Relaxed structures from a DFT study of an O vacancy near the interface of SiO2 on the polar faces of GaN

They can include metastable forms and reference structures, such as a clean host or a free molecule. Learned potentials proposed many of the starting structures, and made any amorphous part.

A periodic cell (Ga79H6N75O72Si33, charge +2), relaxed in HSE06:
265
Lattice="11.4786 0 0 -0.4415 11.4701 0 0.483 -0.349 25.1699" pbc="T T T"
N 8.432 7.214 0.489
N 2.256 8.868 0.481
N 4.566 11.122 0.605
N 9.353 4.198 0.706
N 3.192 5.748 0.728
N 0.093 6.493 0.736
N 5.377 8.03 0.7
N 6.213 4.896 0.757
N 10.675 9.58 0.838
N 7.694 10.359 0.83
N 1.85 0.466 0.874
N 10.282 1.202 0.909
N 7.166 1.94 0.9
N 0.98 3.484 0.861
N 4.078 2.738 0.971
Ga 4.043 9.367 1.234
Ga 3.689 0.898 1.345
Ga 7.983 5.449 1.26
Ga 1.851 7.071 1.29
Ga 10.223 7.751 1.252
Ga 7.173 8.557 1.317
Ga 6.732 0.126 1.376
Ga 8.945 2.448 1.437
Ga 2.733 4.011 1.446
Ga 11.092 4.753 1.373
Ga 4.966 6.218 1.381
Ga 0.983 10.108 1.362
Ga 0.53 1.723 1.508
Ga 5.848 3.199 1.532
Ga 9.42 10.904 1.494
N 10.226 7.801 3.244
N 4.062 9.344 3.226
N 6.725 0.147 3.339
N 3.654 0.918 3.329
N 11.123 4.751 3.328
N 8.033 5.525 3.255
N 4.956 6.282 3.322
N 1.871 7.069 3.264
N 7.165 8.561 3.27
N 0.992 10.094 3.31
N 0.557 1.708 3.427
N 8.925 2.465 3.389
N 5.842 3.217 3.444
N 2.741 4.003 3.379
N 9.39 10.871 3.417
Ga 0.09 6.55 3.906
Ga 8.484 7.292 3.927
Ga 5.389 8.078 3.911
Ga 2.324 8.836 3.935
Ga 10.708 9.564 3.95
Ga 1.89 0.41 3.961
Ga 10.262 1.198 4.014
Ga 7.165 1.927 4.003
Ga 4.059 2.705 3.998
Ga 0.975 3.505 4.001
Ga 9.352 4.27 3.952
Ga 6.291 5.024 3.973
Ga 3.187 5.795 3.955
Ga 7.607 10.342 3.955
Ga 4.517 11.109 3.952
N 1.883 0.421 5.915
N 7.154 1.953 5.947
N 0.981 3.503 5.937
N 9.361 4.285 5.906
N 6.286 5.04 5.929
N 3.199 5.795 5.907
N 0.1 6.559 5.886
N 8.492 7.324 5.897
N 5.405 8.09 5.886
N 2.33 8.849 5.898
N 10.721 9.59 5.909
N 7.611 10.361 5.912
N 4.522 11.125 5.921
N 10.267 1.201 5.962
N 4.062 2.727 5.954
Ga 6.732 0.162 6.543
Ga 0.578 1.709 6.544
Ga 8.925 2.497 6.51
Ga 5.837 3.253 6.543
Ga 11.134 4.772 6.533
Ga 4.957 6.315 6.542
Ga 1.872 7.066 6.513
Ga 10.255 7.824 6.542
Ga 7.166 8.589 6.543
Ga 1.003 10.117 6.538
Ga 9.386 10.862 6.518
Ga 3.637 0.932 6.55
Ga 2.739 4.02 6.557
Ga 8.047 5.553 6.553
Ga 4.089 9.347 6.557
N 8.917 2.518 8.444
N 6.747 0.178 8.507
N 3.638 0.948 8.514
N 0.598 1.708 8.501
N 5.837 3.279 8.519
N 2.725 4.03 8.512
N 11.138 4.761 8.491
N 8.047 5.576 8.518
N 4.961 6.33 8.511
N 1.883 7.07 8.457
N 10.257 7.847 8.531
N 7.175 8.615 8.518
N 4.1 9.357 8.54
N 1.016 10.134 8.508
N 9.404 10.871 8.477
Ga 10.26 1.234 8.972
Ga 7.177 1.978 9.065
Ga 4.044 2.755 9.086
Ga 9.366 4.282 9.119
Ga 6.285 5.079 9.135
Ga 0.134 6.542 9.065
Ga 2.306 8.83 9.117
Ga 10.747 9.639 9.124
Ga 4.534 11.17 9.113
Ga 1.893 0.429 9.186
Ga 0.973 3.493 9.172
Ga 3.192 5.805 9.154
Ga 8.475 7.348 9.159
Ga 5.44 8.082 9.169
Ga 7.65 10.394 9.15
N 10.227 1.269 10.852
N 7.144 2.003 11.038
N 4.056 2.771 11.037
N 0.131 6.557 10.993
N 9.338 4.286 11.058
N 3.189 5.799 11.078
N 2.338 8.825 11.069
N 7.714 10.448 11.115
N 4.529 11.175 11.098
N 1.905 0.429 11.215
N 0.932 3.459 11.18
N 6.276 5.093 11.151
N 8.481 7.385 11.178
N 5.47 8.109 11.195
N 10.806 9.629 11.182
Ga 5.824 3.285 11.392
Ga 10.3 7.822 11.411
Ga 4.095 9.371 11.422
Ga 0.449 1.62 11.632
Ga 8.929 2.491 11.614
Ga 9.518 11.003 11.611
Ga 6.761 0.227 11.692
Ga 11.1 4.808 11.692
Ga 3.682 1.016 11.752
Ga 2.729 4.033 11.796
Ga 8.057 5.556 11.782
Ga 4.902 6.319 11.835
Ga 1.869 7.039 11.802
Ga 7.22 8.718 11.898
Ga 1.12 10.093 11.911
O 10.964 0.366 13.122
H 2.792 3.96 13.326
H 1.698 7.026 13.325
O 8.995 2.121 13.389
O 10.887 5.325 13.42
O 6.687 0.168 13.486
O 4.052 1.373 13.518
O 8.213 5.556 13.59
O 4.793 6.266 13.641
O 7.239 9.165 13.686
O 1.693 9.842 13.651
Si 9.87 1.03 14.169
Si 9.613 5.512 14.356
Si 7.065 10.606 14.396
O 8.546 11.25 14.742
Si 4.361 2.208 14.787
O 5.697 3.195 14.797
O 3.405 8.104 14.894
Si 3.991 6.585 14.979
Si 2.511 9.451 14.963
O 9.795 7.005 15.118
O 2.749 5.542 15.212
O 10.678 1.796 15.33
O 3.558 10.672 15.273
O 3.095 2.891 15.467
O 9.614 4.352 15.492
O 0.676 3.88 15.745
O 6.204 10.582 15.801
Si 2.238 4.197 15.933
Si 10.698 3.262 16.01
O 5.182 1.384 16.161
Si 4.755 11.093 16.244
Si 6.191 2.903 16.331
O 4.973 6.447 16.287
O 1.538 9.285 16.26
Si 9.457 7.654 16.508
O 7.664 2.565 16.841
O 8.239 8.725 16.76
O 10.529 9.071 16.895
O 5.622 4.062 17.273
O 10.223 2.976 17.541
O 2.439 4.349 17.492
Si 5.421 5.67 17.625
Si 0.66 9.176 17.568
O 9.389 6.579 17.682
Si 9.087 9.764 17.673
O 4.37 10.623 17.714
O 8.478 11.217 17.873
Si 8.707 2.98 18.088
O 6.79 6.312 18.227
O 0.798 7.798 18.375
O 0.786 10.494 18.491
O 8.395 4.395 18.763
O 4.275 5.716 18.761
Si 8.292 5.996 18.76
Si 2.95 4.787 18.931
O 9.562 9.298 19.119
O 8.464 1.885 19.241
O 6.664 -0.082 19.263
Si 8.194 0.31 19.279
Si 4.663 11.03 19.262
O 4.309 0.935 19.49
O 1.747 5.6 19.621
O 3.317 3.434 19.683
Si 1.152 7.074 19.814
Si 1.331 -0.248 19.98
O 1.809 1.294 19.961
Si 3.292 1.943 20.245
O 8.675 6.635 20.193
O 4.265 9.758 20.175
O 2.323 7.954 20.453
Si 9.639 10.09 20.554
O 8.369 11.07 20.584
O 10.907 11.066 20.622
O 11.273 6.934 20.686
O 1.92 10.465 20.934
Si 3 9.275 21.077
Si 9.781 7.229 21.244
O 9.656 8.826 21.509
O 3.82 2.132 21.744
O 5.344 0.045 22.325
O 3.261 8.966 22.631
O 9.499 6.623 22.72
Si 4.78 1.45 22.843
O 5.757 8.951 23.405
O 4.899 4.495 23.495
O 1.101 7.636 23.53
O 5.975 2.242 23.59
O 9.783 2.246 23.606
O 11.015 4.628 23.55
O 2.313 5.037 23.566
O 1.109 1.195 23.748
O 8.32 4.386 23.652
O 6.932 6.564 23.671
O 7.76 -0.259 23.802
O 4.245 6.92 23.827
O 8.363 8.63 23.787
Ga 5.576 10.686 23.785
O 9.877 10.675 23.794
Si 8.486 7.038 23.916
Si 2.232 8.704 23.876
O 1.546 10.189 23.894
O 3.69 0.947 23.992
Ga 6.563 4.005 23.982
Ga 0.758 5.883 23.959
Ga 10.837 0.905 24.109
Si 9.764 3.777 24.054
Si 3.756 5.389 24.103
Si 5.704 7.562 24.105
Si 8.426 10.163 24.233
Si 2.267 0.258 24.291
H 7.621 1.562 25.045
H 1.476 3.077 25.009
H 11.118 9.36 24.993
H 4.652 2.418 25.128

A periodic cell (Ga79H6N75O72Si33, charge +2), relaxed in HSE06:
265
Lattice="11.4786 0 0 -0.4415 11.4701 0 0.483 -0.349 25.1699" pbc="T T T"
N 8.437 7.203 0.474
N 2.265 8.846 0.475
N 4.565 11.115 0.599
N 9.357 4.189 0.702
N 3.194 5.735 0.726
N 0.096 6.48 0.733
N 5.38 8.019 0.691
N 6.219 4.89 0.76
N 10.68 9.571 0.828
N 7.695 10.347 0.821
N 1.859 0.465 0.867
N 10.283 1.193 0.905
N 7.168 1.93 0.897
N 0.982 3.475 0.854
N 4.08 2.73 0.975
Ga 10.227 7.742 1.24
Ga 4.046 9.356 1.224
Ga 3.693 0.891 1.345
Ga 7.989 5.443 1.255
Ga 1.853 7.058 1.285
Ga 7.176 8.546 1.304
Ga 0.991 10.1 1.339
Ga 6.734 0.115 1.367
Ga 8.946 2.439 1.43
Ga 2.733 4 1.443
Ga 11.095 4.742 1.369
Ga 4.966 6.21 1.375
Ga 0.532 1.713 1.499
Ga 5.851 3.19 1.527
Ga 9.422 10.893 1.482
N 10.223 7.79 3.234
N 4.06 9.332 3.218
N 6.723 0.134 3.331
N 3.653 0.906 3.327
N 11.12 4.739 3.323
N 8.032 5.515 3.25
N 4.953 6.271 3.317
N 1.867 7.057 3.259
N 7.163 8.548 3.26
N 0.991 10.083 3.294
N 0.554 1.696 3.419
N 8.922 2.454 3.383
N 5.841 3.207 3.44
N 2.738 3.992 3.375
N 9.387 10.858 3.407
Ga 1.887 0.396 3.949
Ga 9.349 4.258 3.945
Ga 3.183 5.784 3.947
Ga 0.087 6.539 3.896
Ga 8.482 7.282 3.918
Ga 5.387 8.068 3.901
Ga 2.32 8.825 3.924
Ga 10.707 9.552 3.936
Ga 7.605 10.329 3.944
Ga 4.515 11.095 3.944
Ga 10.259 1.185 4.002
Ga 7.162 1.913 3.992
Ga 4.056 2.694 3.99
Ga 0.971 3.492 3.992
Ga 6.288 5.014 3.963
N 1.875 0.406 5.904
N 7.146 1.938 5.936
N 4.055 2.714 5.946
N 0.973 3.488 5.928
N 9.353 4.272 5.899
N 6.277 5.027 5.92
N 3.189 5.783 5.899
N 0.091 6.546 5.877
N 8.484 7.312 5.89
N 5.398 8.078 5.878
N 2.323 8.836 5.889
N 10.715 9.575 5.899
N 7.604 10.346 5.904
N 4.516 11.11 5.914
N 10.259 1.185 5.951
Ga 6.726 0.147 6.534
Ga 3.629 0.917 6.537
Ga 0.57 1.693 6.531
Ga 8.917 2.48 6.495
Ga 5.83 3.238 6.529
Ga 2.73 4.008 6.542
Ga 11.127 4.759 6.521
Ga 8.037 5.54 6.54
Ga 4.948 6.303 6.529
Ga 1.862 7.053 6.503
Ga 10.247 7.811 6.534
Ga 7.157 8.576 6.535
Ga 4.08 9.332 6.547
Ga 0.995 10.103 6.527
Ga 9.378 10.847 6.507
N 8.905 2.497 8.427
N 1.866 7.056 8.448
N 6.737 0.162 8.499
N 3.626 0.931 8.5
N 0.585 1.69 8.488
N 5.826 3.262 8.505
N 2.712 4.017 8.495
N 11.128 4.746 8.478
N 8.03 5.561 8.508
N 4.944 6.318 8.497
N 10.243 7.832 8.528
N 7.161 8.6 8.513
N 4.087 9.341 8.533
N 1.003 10.118 8.5
N 9.392 10.854 8.468
Ga 10.248 1.216 8.961
Ga 7.166 1.962 9.054
Ga 4.03 2.74 9.064
Ga 9.353 4.261 9.089
Ga 6.262 5.064 9.115
Ga 3.176 5.792 9.138
Ga 0.12 6.526 9.057
Ga 8.459 7.331 9.148
Ga 2.292 8.815 9.109
Ga 10.736 9.626 9.116
Ga 7.639 10.378 9.144
Ga 4.522 11.153 9.099
Ga 1.881 0.414 9.174
Ga 0.963 3.474 9.153
Ga 5.425 8.067 9.163
N 10.211 1.25 10.842
N 7.13 1.989 11.032
N 4.035 2.759 11.01
N 9.321 4.263 11.021
N 0.108 6.537 10.992
N 6.237 5.078 11.129
N 3.165 5.788 11.061
N 2.32 8.807 11.063
N 7.701 10.429 11.114
N 4.516 11.157 11.083
N 1.892 0.413 11.201
N 0.92 3.436 11.16
N 8.46 7.362 11.181
N 5.451 8.092 11.194
N 10.792 9.614 11.181
Ga 5.802 3.266 11.374
Ga 10.279 7.809 11.397
Ga 4.075 9.357 11.416
Ga 0.434 1.601 11.629
Ga 8.917 2.474 11.605
Ga 9.507 10.989 11.606
Ga 6.744 0.211 11.681
Ga 3.67 1.004 11.725
Ga 11.082 4.777 11.654
Ga 8.026 5.521 11.724
Ga 2.712 4.019 11.774
Ga 4.87 6.306 11.832
Ga 1.849 7.023 11.796
Ga 7.199 8.703 11.895
Ga 1.11 10.082 11.908
O 10.987 0.38 13.112
H 2.783 3.977 13.304
H 1.666 7.001 13.32
O 9.033 2.137 13.386
O 10.84 5.201 13.407
O 6.682 0.152 13.474
O 4.11 1.396 13.465
O 8.131 5.359 13.532
O 4.692 6.277 13.639
O 1.698 9.846 13.64
O 7.219 9.138 13.694
Si 9.886 1.025 14.166
Si 9.53 5.324 14.288
Si 7.064 10.597 14.385
O 8.549 11.238 14.691
Si 4.34 2.229 14.751
O 5.636 3.266 14.821
Si 3.908 6.573 14.995
O 9.604 6.856 15.034
O 3.299 8.079 14.954
Si 2.507 9.495 14.973
O 3.644 10.658 15.182
O 2.698 5.502 15.289
O 10.655 1.755 15.378
O 3.008 2.837 15.375
O 9.543 4.258 15.495
O 0.613 3.874 15.829
O 6.226 10.588 15.807
Si 2.195 4.124 15.958
O 5.165 1.407 16.117
Si 10.648 3.213 16.065
Si 4.77 11.12 16.213
Si 6.124 2.921 16.35
O 4.94 6.437 16.273
O 1.594 9.509 16.302
Si 9.092 7.409 16.385
O 8.617 8.89 16.542
O 7.589 2.579 16.879
O 10.735 10.248 17.042
O 5.536 4.056 17.314
O 2.499 4.116 17.515
O 10.14 2.985 17.592
Si 5.291 5.658 17.639
O 9.11 6.491 17.637
Si 0.691 9.674 17.6
Si 9.249 10.007 17.595
O 4.339 10.749 17.693
O 8.688 -0.245 17.872
Si 8.623 2.96 18.141
O 6.628 6.309 18.305
O 0.524 8.206 18.312
O 4.125 5.75 18.735
O 1.245 10.768 18.654
O 8.258 4.363 18.833
Si 8.107 5.95 18.845
Si 2.774 4.862 18.899
O 9.429 9.267 19.009
Si 4.925 -0.254 19.247
O 1.546 5.852 19.21
Si 8.046 0.312 19.297
O 8.412 1.875 19.295
O 6.48 0.111 19.376
O 4.092 1.125 19.419
Si 0.978 7.305 19.614
O 3.016 3.666 19.926
Si 1.333 -0.111 20.138
O 4.048 9.947 20.144
O 8.567 6.636 20.212
O 1.702 1.45 20.297
O 2.154 8.111 20.344
Si 3.19 2.126 20.352
Si 9.553 10.069 20.433
O 10.816 11.061 20.435
O 8.26 11.015 20.548
O 11.169 6.99 20.553
Si 2.855 9.368 21.081
Si 9.719 7.258 21.207
O 1.776 10.565 21.213
O 9.586 8.851 21.45
O 3.961 2.254 21.747
O 5.34 0.062 22.34
O 3.229 8.895 22.574
O 9.498 6.639 22.688
Si 4.818 1.48 22.86
O 5.731 8.945 23.4
O 4.907 4.48 23.505
O 11.016 4.627 23.541
O 1.083 7.631 23.54
O 6.019 2.236 23.636
O 9.781 2.243 23.604
O 2.316 5.024 23.562
O 1.103 1.17 23.738
O 8.333 4.404 23.652
O 6.928 6.557 23.656
O 7.765 -0.27 23.795
O 4.243 6.906 23.824
O 8.352 8.618 23.778
Ga 5.58 10.682 23.779
O 9.884 10.659 23.797
Si 8.487 7.025 23.899
Si 2.243 8.676 23.863
O 1.595 10.175 23.922
O 3.678 0.995 23.969
Ga 6.578 4.01 23.991
Ga 0.762 5.875 23.954
Ga 10.832 0.894 24.104
Si 9.77 3.774 24.05
Si 3.759 5.375 24.101
Si 5.7 7.554 24.096
Si 8.429 10.15 24.223
Si 2.281 0.257 24.279
H 7.614 1.558 25.043
H 1.479 3.071 25.003
H 11.119 9.349 24.983
H 4.653 2.411 25.133

A periodic cell (Ga79H6N75O72Si33, charge +1, net moment 1 μB), relaxed in HSE06:
265
Lattice="11.4786 0 0 -0.4415 11.4701 0 0.483 -0.349 25.1699" pbc="T T T"
N 8.441 7.196 0.487
N 2.274 8.844 0.474
N 4.569 11.112 0.607
N 9.362 4.181 0.707
N 3.2 5.729 0.728
N 0.101 6.475 0.731
N 5.386 8.013 0.698
N 6.225 4.882 0.763
N 10.685 9.563 0.831
N 7.698 10.347 0.838
N 1.865 0.459 0.866
N 10.289 1.187 0.91
N 7.174 1.924 0.906
N 0.988 3.466 0.857
N 4.087 2.721 0.98
Ga 10.232 7.733 1.245
Ga 4.052 9.351 1.229
Ga 7.994 5.434 1.26
Ga 1.859 7.055 1.283
Ga 7.182 8.541 1.31
Ga 0.998 10.092 1.338
Ga 6.737 0.11 1.379
Ga 3.696 0.882 1.354
Ga 8.954 2.431 1.437
Ga 2.74 3.992 1.443
Ga 11.102 4.736 1.368
Ga 4.973 6.204 1.379
Ga 0.538 1.703 1.505
Ga 5.857 3.183 1.533
Ga 9.429 10.887 1.489
N 10.229 7.776 3.236
N 4.067 9.32 3.223
N 6.729 0.12 3.342
N 3.655 0.891 3.335
N 11.127 4.724 3.322
N 8.038 5.499 3.253
N 4.96 6.258 3.319
N 1.875 7.045 3.259
N 7.169 8.536 3.266
N 0.997 10.071 3.293
N 0.56 1.679 3.425
N 8.929 2.438 3.39
N 5.845 3.192 3.446
N 2.743 3.977 3.374
N 9.394 10.845 3.412
Ga 3.19 5.768 3.947
Ga 0.093 6.524 3.898
Ga 8.487 7.266 3.922
Ga 5.394 8.055 3.907
Ga 2.325 8.815 3.928
Ga 10.715 9.539 3.94
Ga 1.89 0.379 3.964
Ga 10.266 1.167 4.016
Ga 7.168 1.899 4.002
Ga 4.06 2.679 3.998
Ga 0.977 3.475 3.996
Ga 9.355 4.242 3.951
Ga 6.295 4.999 3.971
Ga 7.613 10.314 3.956
Ga 4.52 11.082 3.954
N 1.877 0.381 5.919
N 7.153 1.916 5.944
N 0.979 3.465 5.929
N 9.358 4.248 5.902
N 6.285 5.005 5.924
N 3.198 5.758 5.895
N 0.1 6.523 5.873
N 8.489 7.289 5.886
N 5.405 8.059 5.88
N 2.328 8.823 5.889
N 10.723 9.555 5.895
N 7.615 10.325 5.913
N 4.522 11.092 5.92
N 10.267 1.16 5.965
N 4.056 2.692 5.951
Ga 6.734 0.123 6.545
Ga 8.925 2.456 6.509
Ga 5.833 3.216 6.535
Ga 11.132 4.735 6.523
Ga 4.954 6.284 6.532
Ga 1.875 7.036 6.494
Ga 10.252 7.792 6.531
Ga 7.168 8.552 6.548
Ga 9.392 10.816 6.532
Ga 3.632 0.893 6.551
Ga 0.576 1.674 6.551
Ga 2.732 3.986 6.554
Ga 8.046 5.521 6.551
Ga 4.087 9.313 6.555
Ga 0.992 10.078 6.553
N 8.914 2.464 8.44
N 1.892 7.037 8.426
N 6.744 0.132 8.505
N 3.626 0.901 8.511
N 0.591 1.671 8.507
N 5.824 3.231 8.504
N 2.708 3.989 8.508
N 11.131 4.716 8.473
N 8.037 5.536 8.513
N 4.952 6.295 8.491
N 10.249 7.8 8.496
N 7.176 8.568 8.518
N 4.098 9.318 8.532
N 0.993 10.083 8.527
N 9.413 10.805 8.491
Ga 10.256 1.172 8.978
Ga 0.133 6.515 9.017
Ga 7.167 1.934 9.058
Ga 4.028 2.711 9.077
Ga 9.357 4.236 9.096
Ga 6.265 5.036 9.112
Ga 3.185 5.769 9.139
Ga 2.305 8.789 9.115
Ga 4.528 11.127 9.113
Ga 1.878 0.382 9.198
Ga 0.956 3.455 9.183
Ga 8.492 7.31 9.179
Ga 5.438 8.041 9.169
Ga 10.737 9.546 9.193
Ga 7.651 10.345 9.158
N 10.218 1.191 10.853
N 0.18 6.511 10.898
N 7.127 1.96 11.026
N 4.025 2.725 11.022
N 9.321 4.234 11.035
N 6.223 5.038 11.104
N 3.189 5.753 11.057
N 2.34 8.784 11.063
N 7.71 10.397 11.12
N 4.521 11.132 11.094
N 1.885 0.381 11.212
N 0.892 3.428 11.222
N 8.478 7.326 11.171
N 5.463 8.064 11.19
N 10.784 9.493 11.27
Ga 5.796 3.233 11.38
Ga 4.09 9.329 11.436
Ga 8.921 2.434 11.589
Ga 11.066 4.828 11.628
Ga 9.527 10.922 11.634
Ga 6.757 0.18 11.689
Ga 3.664 0.967 11.746
Ga 0.425 1.566 11.673
Ga 7.997 5.5 11.714
Ga 10.314 7.612 11.654
Ga 2.715 4 11.792
Ga 4.887 6.28 11.838
Ga 1.871 6.993 11.765
Ga 7.221 8.661 11.898
Ga 1.105 10.034 11.925
O 11.026 0.394 13.126
O 10.499 5.95 13.088
H 2.795 3.975 13.324
H 1.663 6.962 13.289
O 9.012 2.095 13.359
O 6.682 0.135 13.477
O 4.083 1.393 13.482
O 7.947 5.444 13.519
O 4.707 6.276 13.638
O 1.751 9.851 13.637
O 7.194 9.12 13.686
Si 9.887 1.018 14.158
Si 9.363 5.653 14.234
Si 7.074 10.577 14.388
O 8.57 11.21 14.641
Si 4.349 2.228 14.762
O 5.632 3.279 14.789
O 3.336 8.091 14.942
Si 3.955 6.591 15.008
Si 2.528 9.498 14.99
O 9.674 4.341 15.114
O 9.404 7.006 15.121
O 3.649 10.676 15.216
O 2.759 5.511 15.316
O 10.616 1.794 15.361
O 3.05 2.849 15.437
O 0.647 3.893 15.566
O 6.239 10.61 15.804
Si 10.653 3.325 15.88
Si 2.189 4.14 15.932
O 5.196 1.428 16.116
Si 4.793 11.141 16.224
Si 6.128 2.977 16.323
O 4.976 6.473 16.288
Si 8.367 7.412 16.301
O 1.606 9.489 16.304
O 8.428 9.009 16.542
O 7.619 2.7 16.804
O 10.72 10.189 17.015
O 5.489 4.071 17.299
O 10.137 3.248 17.419
O 2.249 4.127 17.519
Si 0.665 9.641 17.584
Si 9.217 9.97 17.557
Si 5.254 5.675 17.664
O 8.928 6.684 17.654
O 4.394 10.763 17.71
O 8.759 -0.188 17.852
Si 8.662 3.094 18.06
O 0.567 8.198 18.34
O 6.498 6.284 18.497
O 3.987 5.752 18.641
O 1.221 10.761 18.627
O 8.258 4.439 18.819
Si 2.671 4.847 18.883
Si 8.067 6.035 18.853
O 9.419 9.301 19.015
Si 8.12 0.403 19.237
O 8.515 1.962 19.182
Si 5 -0.233 19.258
O 1.481 5.828 19.331
O 6.54 0.213 19.356
O 4.119 1.115 19.434
Si 0.981 7.327 19.654
O 3.026 3.642 19.874
Si 1.353 -0.13 20.118
O 4.136 9.955 20.156
O 1.711 1.439 20.28
Si 3.196 2.115 20.336
O 8.552 6.644 20.266
O 2.209 8.108 20.349
Si 9.542 10.106 20.42
O 10.86 11.026 20.491
O 8.312 11.137 20.524
O 11.172 7.103 20.619
Si 2.914 9.373 21.063
Si 9.691 7.314 21.219
O 1.847 10.579 21.18
O 9.486 8.902 21.464
O 3.953 2.262 21.744
O 5.347 0.071 22.345
O 3.256 8.91 22.575
O 9.523 6.677 22.714
Si 4.815 1.489 22.854
O 5.735 8.949 23.416
O 4.913 4.484 23.506
O 11.024 4.619 23.548
O 1.106 7.63 23.54
O 6.018 2.24 23.637
O 9.782 2.237 23.613
O 2.32 5.022 23.569
O 1.105 1.169 23.745
O 8.341 4.406 23.657
O 6.933 6.552 23.665
O 7.768 -0.265 23.812
O 4.249 6.907 23.83
O 8.332 8.617 23.817
Ga 5.583 10.688 23.781
O 9.887 10.65 23.821
Ga 0.764 5.878 23.945
Si 8.493 7.025 23.911
Si 2.262 8.68 23.851
O 1.603 10.174 23.916
O 3.68 0.999 23.969
Ga 6.584 4.011 23.989
Ga 10.835 0.888 24.106
Si 9.775 3.769 24.054
Si 3.764 5.375 24.103
Si 5.708 7.553 24.101
Si 8.428 10.151 24.239
Si 2.287 0.256 24.278
H 1.484 3.058 25.006
H 11.122 9.341 24.987
H 7.621 1.548 25.052
H 4.663 2.397 25.138
